Relaxed crystal structures

InSb2Se4Cl (C2/m), relaxed in r2SCAN+rVV10:
{"group": "C2/m", "cell": {"a": 12.877, "b": 3.976, "c": 9.232, "beta": 118.3}, "sites": [["In", "2a", 0, 0, 0], ["Sb", "4i", 0.2031, 0, 0.7425], ["Se", "4i", 0.1749, 0, 0.3134], ["Se", "4i", 0.3767, 0, 0.06], ["Cl", "2d", 0, 0.5, 0.5]]}

Cs2InSbCl6 (Fm-3m), relaxed in r2SCAN+rVV10:
{"group": "Fm-3m", "cell": {"a": 11.064}, "sites": [["Cs", "8c", 0.25, 0.25, 0.25], ["Sb", "4a", 0, 0, 0], ["In", "4b", 0.5, 0.5, 0.5], ["Cl", "24e", 0.2395, 0, 0]]}

Cs2CuSbCl6 (Fm-3m), relaxed in r2SCAN+rVV10:
{"group": "Fm-3m", "cell": {"a": 10.313}, "sites": [["Cs", "8c", 0.25, 0.25, 0.25], ["Sb", "4a", 0, 0, 0], ["Cu", "4b", 0.5, 0.5, 0.5], ["Cl", "24e", 0.2586, 0, 0]]}

SbTeCl (P3m1), relaxed in r2SCAN+rVV10:
{"group": "P3m1", "cell": {"a": 4.148, "c": 6.27}, "sites": [["Sb", "1a", 0, 0, 0], ["Te", "1c", "2/3", "1/3", 0.7262], ["Cl", "1b", "1/3", "2/3", 0.2685]]}

GeSbTe2Cl (R3m), relaxed in r2SCAN+rVV10:
{"group": "R3m", "cell": {"a": 4.183, "c": 28.979}, "sites": [["Te", "3a", 0, 0, 0], ["Sb", "3a", 0, 0, 0.3919], ["Te", "3a", 0, 0, 0.7992], ["Ge", "3a", 0, 0, 0.1886], ["Cl", "3a", 0, 0, 0.5716]]}

GeSbTe2Cl (R3m), relaxed in r2SCAN+rVV10:
{"group": "R3m", "cell": {"a": 4.129, "c": 30.517}, "sites": [["Te", "3a", 0, 0, 0], ["Ge", "3a", 0, 0, 0.38], ["Te", "3a", 0, 0, 0.7914], ["Sb", "3a", 0, 0, 0.1817], ["Cl", "3a", 0, 0, 0.5693]]}

SnSbTe2Cl (R3m), relaxed in r2SCAN+rVV10:
{"group": "R3m", "cell": {"a": 4.299, "c": 29.763}, "sites": [["Te", "3a", 0, 0, 0], ["Sb", "3a", 0, 0, 0.3887], ["Te", "3a", 0, 0, 0.7911], ["Sn", "3a", 0, 0, 0.1871], ["Cl", "3a", 0, 0, 0.5717]]}

Ge2SbTe3Cl (R3m), relaxed in r2SCAN+rVV10:
{"group": "R3m", "cell": {"a": 4.188, "c": 39.25}, "sites": [["Te", "3a", 0, 0, 0], ["Sb", "3a", 0, 0, 0.7098], ["Te", "3a", 0, 0, 0.4309], ["Ge", "3a", 0, 0, 0.1386], ["Te", "3a", 0, 0, 0.8524], ["Ge", "3a", 0, 0, 0.5608], ["Cl", "3a", 0, 0, 0.2642]]}

SnSbSe2Cl (R3m), relaxed in r2SCAN+rVV10:
{"group": "R3m", "cell": {"a": 4.092, "c": 28.803}, "sites": [["Se", "3a", 0, 0, 0], ["Sb", "3a", 0, 0, 0.3846], ["Se", "3a", 0, 0, 0.7847], ["Sn", "3a", 0, 0, 0.179], ["Cl", "3a", 0, 0, 0.5692]]}

Ba4Sb2ICl (R-3m), relaxed in r2SCAN+rVV10:
{"group": "R-3m", "cell": {"a": 5.022, "c": 46.101}, "sites": [["Cl", "3a", 0, 0, 0], ["Ba", "6c", 0, 0, 0.3717], ["Sb", "6c", 0, 0, 0.7441], ["Ba", "6c", 0, 0, 0.1164], ["I", "3b", 0, 0, 0.5]]}
